Relaxed structures: Pm-3m CoAl(110) on Fd-3m Mg2GeO4(110)

4 cells of CoAl(110) on 1 of Mg2GeO4(110), with [001] along [1-10]; the film is strained by +3.2% and +3.2% in the plane and −1.1% along its normal. The learned potential PET-MAD placed the film on the substrate, for up to three pairs of terminations. DFT then relaxed up to 6 Å on each side of the interface, with the rest of the substrate held and the rest of the film rigid, and the same atoms of each slab alone.

The interface (24 Al, 24 Co, 14 Ge, 28 Mg and 56 O atoms), relaxed in r2SCAN+rVV10:
146
Lattice="5.813 0 0 0 8.2208 0 0 0 44.8" pbc="T T F"
O 2.907 1.043 6.598
Mg 2.905 7.395 6.625
O 2.904 5.51 6.687
Ge 2.905 2.056 7.98
Mg 1.589 5.014 8.001
Mg 4.221 5.012 7.999
O 1.411 7.191 8.002
O 4.403 7.188 8
O 1.477 3.071 8.083
O 4.332 3.071 8.085
Ge 0 8.011 8.47
Mg 5.812 3.098 9.378
O 5.811 5.191 9.405
O 2.906 0.982 9.513
Mg 2.905 7.173 9.51
O -0.001 1.071 9.589
O 2.906 5.163 9.558
Ge 5.811 6.112 10.947
O 1.418 7.195 10.922
O 4.393 7.195 10.923
Mg 1.488 1.073 10.98
Mg 4.324 1.074 10.98
O 1.438 3.105 10.973
O 4.374 3.105 10.973
Ge 2.906 4.101 10.964
O 0 1.03 12.415
O 2.907 1.026 12.415
Mg 0 3.083 12.418
O 0 5.136 12.421
O 2.907 5.14 12.421
Mg 2.907 7.193 12.418
Ge 0 0 13.871
Ge 2.907 2.055 13.871
O 1.45 3.085 13.871
O 4.362 3.085 13.871
Mg 1.453 5.138 13.871
Mg 4.36 5.138 13.871
O 1.456 7.191 13.871
O 4.357 7.191 13.871
O 0 1.03 15.327
O 2.907 1.026 15.327
Mg 0 3.083 15.325
O 0 5.136 15.322
O 2.907 5.14 15.322
Mg 2.907 7.193 15.325
Mg 1.453 1.028 16.778
Mg 4.36 1.028 16.778
O 1.45 3.081 16.778
O 4.362 3.081 16.778
Ge 2.907 4.11 16.778
Ge 0 6.166 16.778
O 1.456 7.195 16.778
O 4.357 7.195 16.778
O 0 1.03 18.229
O 2.907 1.026 18.229
Mg 0 3.083 18.231
O 0 5.136 18.234
O 2.907 5.14 18.234
Mg 2.907 7.193 18.231
Ge 0 0 19.684
Ge 2.907 2.055 19.684
O 1.45 3.085 19.684
O 4.362 3.085 19.684
Mg 1.453 5.138 19.684
Mg 4.36 5.138 19.684
O 1.456 7.191 19.684
O 4.357 7.191 19.684
O 0 1.03 21.14
O 2.907 1.026 21.14
Mg 0 3.083 21.138
O 0 5.136 21.135
O 2.907 5.14 21.135
Mg 2.907 7.193 21.138
O 1.445 7.191 22.549
O 4.366 7.191 22.549
Mg 1.426 1.02 22.623
Mg 4.386 1.02 22.624
O 1.451 3.072 22.61
O 4.361 3.072 22.61
Ge 2.906 4.086 22.556
Ge 5.812 6.16 22.597
Mg 2.904 7.126 23.917
O 2.905 5.117 24.008
O 0 1.041 24.134
O 2.905 1.019 24.087
Mg 5.812 3.065 24.146
O 0.001 5.137 24.059
Ge 2.903 2.268 25.341
O 4.382 7.169 25.348
O 1.428 7.17 25.355
O 1.453 3.188 25.516
O 4.356 3.185 25.519
Mg 1.488 5.159 25.464
Mg 4.327 5.158 25.457
Ge 5.809 0.049 25.716
Mg 2.908 7.682 26.462
O 2.894 1.45 26.998
O 2.921 5.593 27.008
Al 1.421 2.227 28.243
Al 4.332 2.226 28.245
Co 5.785 0.154 28.276
Al 1.429 6.303 28.367
Al 4.316 6.292 28.361
Co 2.877 4.237 28.455
Co 5.789 4.297 28.483
Co 2.873 0.158 28.646
Co 2.873 2.309 30.311
Co 5.78 2.291 30.32
Al 1.439 4.343 30.337
Al 4.311 4.342 30.335
Al 1.36 0.248 30.354
Al 4.386 0.248 30.352
Co 2.873 6.441 30.382
Co 5.778 6.408 30.361
Co 5.779 0.247 32.321
Co 2.873 0.255 32.304
Al 1.425 2.303 32.284
Al 4.322 2.303 32.283
Co 2.873 4.364 32.312
Co 5.779 4.355 32.294
Al 1.421 6.411 32.306
Al 4.325 6.411 32.306
Al 1.419 0.25 34.267
Al 4.325 0.25 34.267
Co 2.874 2.306 34.262
Co 5.78 2.306 34.262
Al 1.419 4.361 34.267
Al 4.325 4.361 34.267
Co 2.874 6.416 34.262
Co 5.78 6.416 34.262
Co 2.872 0.25 36.195
Co 5.779 0.25 36.195
Al 1.418 2.304 36.24
Al 4.325 2.304 36.24
Co 2.872 4.36 36.195
Co 5.779 4.36 36.195
Al 1.418 6.415 36.24
Al 4.325 6.415 36.24
Co 2.873 2.308 38.106
Co 5.78 2.308 38.106
Co 2.873 6.418 38.106
Co 5.78 6.418 38.106
Al 1.419 0.253 38.234
Al 4.325 0.253 38.234
Al 1.419 4.364 38.234
Al 4.325 4.364 38.234

The strained slab of Pm-3m CoAl(110) alone (24 Al and 24 Co atoms), relaxed in r2SCAN+rVV10:
48
Lattice="5.813 0 0 0 8.2208 0 0 0 23.04" pbc="T T F"
Al 1.413 2.294 6.551
Al 4.319 2.294 6.551
Al 1.413 6.404 6.551
Al 4.319 6.404 6.551
Co 2.866 0.238 6.691
Co 5.773 0.238 6.691
Co 2.866 4.349 6.692
Co 5.772 4.348 6.691
Al 1.413 0.238 8.566
Al 4.319 0.238 8.566
Co 2.866 2.293 8.597
Co 5.773 2.293 8.597
Al 1.412 4.348 8.566
Al 4.319 4.348 8.566
Co 2.866 6.403 8.597
Co 5.773 6.403 8.597
Co 2.866 0.238 10.542
Co 5.772 0.238 10.542
Al 1.413 2.293 10.536
Al 4.319 2.293 10.536
Co 2.866 4.348 10.542
Co 5.772 4.348 10.542
Al 1.413 6.403 10.536
Al 4.319 6.403 10.536
Al 1.412 0.238 12.505
Al 4.319 0.238 12.505
Co 2.867 2.293 12.5
Co 5.773 2.293 12.5
Al 1.412 4.348 12.505
Al 4.319 4.348 12.505
Co 2.867 6.404 12.5
Co 5.773 6.404 12.5
Co 2.865 0.237 14.433
Co 5.772 0.237 14.433
Co 2.865 4.348 14.433
Co 5.772 4.348 14.433
Al 1.411 2.292 14.477
Al 4.318 2.292 14.477
Al 1.411 6.402 14.477
Al 4.318 6.402 14.477
Co 2.866 2.295 16.343
Co 5.773 2.295 16.343
Co 2.866 6.405 16.343
Co 5.773 6.405 16.343
Al 1.412 0.241 16.471
Al 4.318 0.241 16.471
Al 1.412 4.351 16.471
Al 4.318 4.351 16.471

The interface (24 Al, 24 Co, 14 Ge, 28 Mg and 56 O atoms), relaxed in r2SCAN+rVV10:
146
Lattice="5.813 0 0 0 8.2208 0 0 0 46.08" pbc="T T F"
O 5.524 0.49 6.991
Mg 3.732 8.115 7.063
O 2.497 1.212 7.323
Ge 0.138 8.104 8.525
O 1.515 7.002 8.59
O 4.389 6.987 8.574
Ge 2.799 2.208 8.664
O 4.234 3.234 8.66
O 1.434 3.309 8.715
Mg 4.329 5.1 9.002
Mg 1.44 5.15 9.059
Mg 5.754 2.958 9.947
O 0.042 0.932 9.998
Mg 2.935 7.283 10.038
O 2.915 1.078 10.117
O 5.776 5.124 10.261
O 2.908 5.2 10.29
Mg 1.46 1.031 11.557
Mg 4.362 1.029 11.562
O 1.438 3.066 11.591
O 4.372 3.061 11.583
O 1.457 7.21 11.584
O 4.354 7.224 11.586
Ge 2.903 4.057 11.651
Ge 5.807 6.214 11.654
O 0 1.03 13.049
O 2.907 1.026 13.049
Mg 0 3.083 13.051
O 0 5.136 13.054
O 2.907 5.14 13.054
Mg 2.907 7.193 13.051
Ge 0 0 14.505
Ge 2.907 2.055 14.505
O 1.45 3.085 14.505
O 4.362 3.085 14.505
Mg 1.453 5.138 14.505
Mg 4.36 5.138 14.505
O 1.456 7.191 14.505
O 4.357 7.191 14.505
O 0 1.03 15.961
O 2.907 1.026 15.961
Mg 0 3.083 15.958
O 0 5.136 15.955
O 2.907 5.14 15.955
Mg 2.907 7.193 15.958
Mg 1.453 1.028 17.411
Mg 4.36 1.028 17.411
O 1.45 3.081 17.411
O 4.362 3.081 17.411
Ge 2.907 4.11 17.411
Ge 0 6.166 17.411
O 1.456 7.195 17.411
O 4.357 7.195 17.411
O 0 1.03 18.862
O 2.907 1.026 18.862
Mg 0 3.083 18.864
O 0 5.136 18.867
O 2.907 5.14 18.867
Mg 2.907 7.193 18.864
Ge 0 0 20.318
Ge 2.907 2.055 20.318
O 1.45 3.085 20.318
O 4.362 3.085 20.318
Mg 1.453 5.138 20.318
Mg 4.36 5.138 20.318
O 1.456 7.191 20.318
O 4.357 7.191 20.318
O 0 1.03 21.774
O 2.907 1.026 21.774
Mg 0 3.083 21.771
O 0 5.136 21.768
O 2.907 5.14 21.768
Mg 2.907 7.193 21.771
Mg 1.452 1.026 23.231
Mg 4.361 1.026 23.231
O 1.448 3.08 23.224
O 4.365 3.08 23.224
Ge 2.907 4.099 23.218
Ge 0 6.156 23.224
O 1.446 7.189 23.212
O 4.368 7.189 23.212
O 2.907 1.003 24.648
Mg 2.907 7.161 24.626
O 2.907 5.142 24.674
O 0.001 5.156 24.699
O 0 0.994 24.756
Mg 0.001 3.06 24.761
Ge 2.907 2.205 25.99
O 1.466 3.154 26.065
O 4.349 3.155 26.065
Mg 1.454 5.082 26.122
Mg 4.36 5.083 26.122
O 1.46 7.12 26.105
O 4.355 7.12 26.105
Ge 0.001 8.14 26.167
O 2.908 1.232 27.433
Mg 2.908 7.574 27.394
O 0.002 0.473 27.87
Al 0.003 1.819 29.142
Al 2.909 1.732 29.178
Al 0.003 5.637 29.234
Co 1.469 3.735 29.336
Co 4.35 3.735 29.336
Al 2.909 5.712 29.293
Co 1.28 7.693 29.387
Co 4.539 7.693 29.386
Co 1.449 1.679 31.184
Co 4.37 1.679 31.184
Al 0.003 3.745 31.227
Al 2.909 3.739 31.231
Al 2.91 7.852 31.165
Co 1.454 5.811 31.269
Co 4.365 5.811 31.269
Al 0.003 7.857 31.316
Al 0.003 1.691 33.176
Al 2.91 1.686 33.164
Co 1.457 3.74 33.191
Co 4.362 3.74 33.191
Al 0.003 5.793 33.203
Al 2.91 5.797 33.194
Co 1.472 7.859 33.202
Co 4.347 7.859 33.202
Co 1.457 1.691 35.152
Co 4.364 1.691 35.152
Al 0.002 3.745 35.157
Al 2.909 3.745 35.157
Co 1.457 5.801 35.152
Co 4.364 5.801 35.152
Al 0.002 7.856 35.157
Al 2.909 7.856 35.157
Al 0.002 1.689 37.129
Al 2.908 1.689 37.129
Co 1.456 3.745 37.085
Co 4.362 3.745 37.085
Al 0.002 5.8 37.129
Al 2.908 5.8 37.129
Co 1.456 7.855 37.085
Co 4.362 7.855 37.085
Co 1.457 1.693 38.995
Co 4.363 1.693 38.995
Co 1.457 5.803 38.995
Co 4.363 5.803 38.995
Al 0.002 3.749 39.123
Al 2.909 3.749 39.123
Al 0.002 7.859 39.123
Al 2.909 7.859 39.123
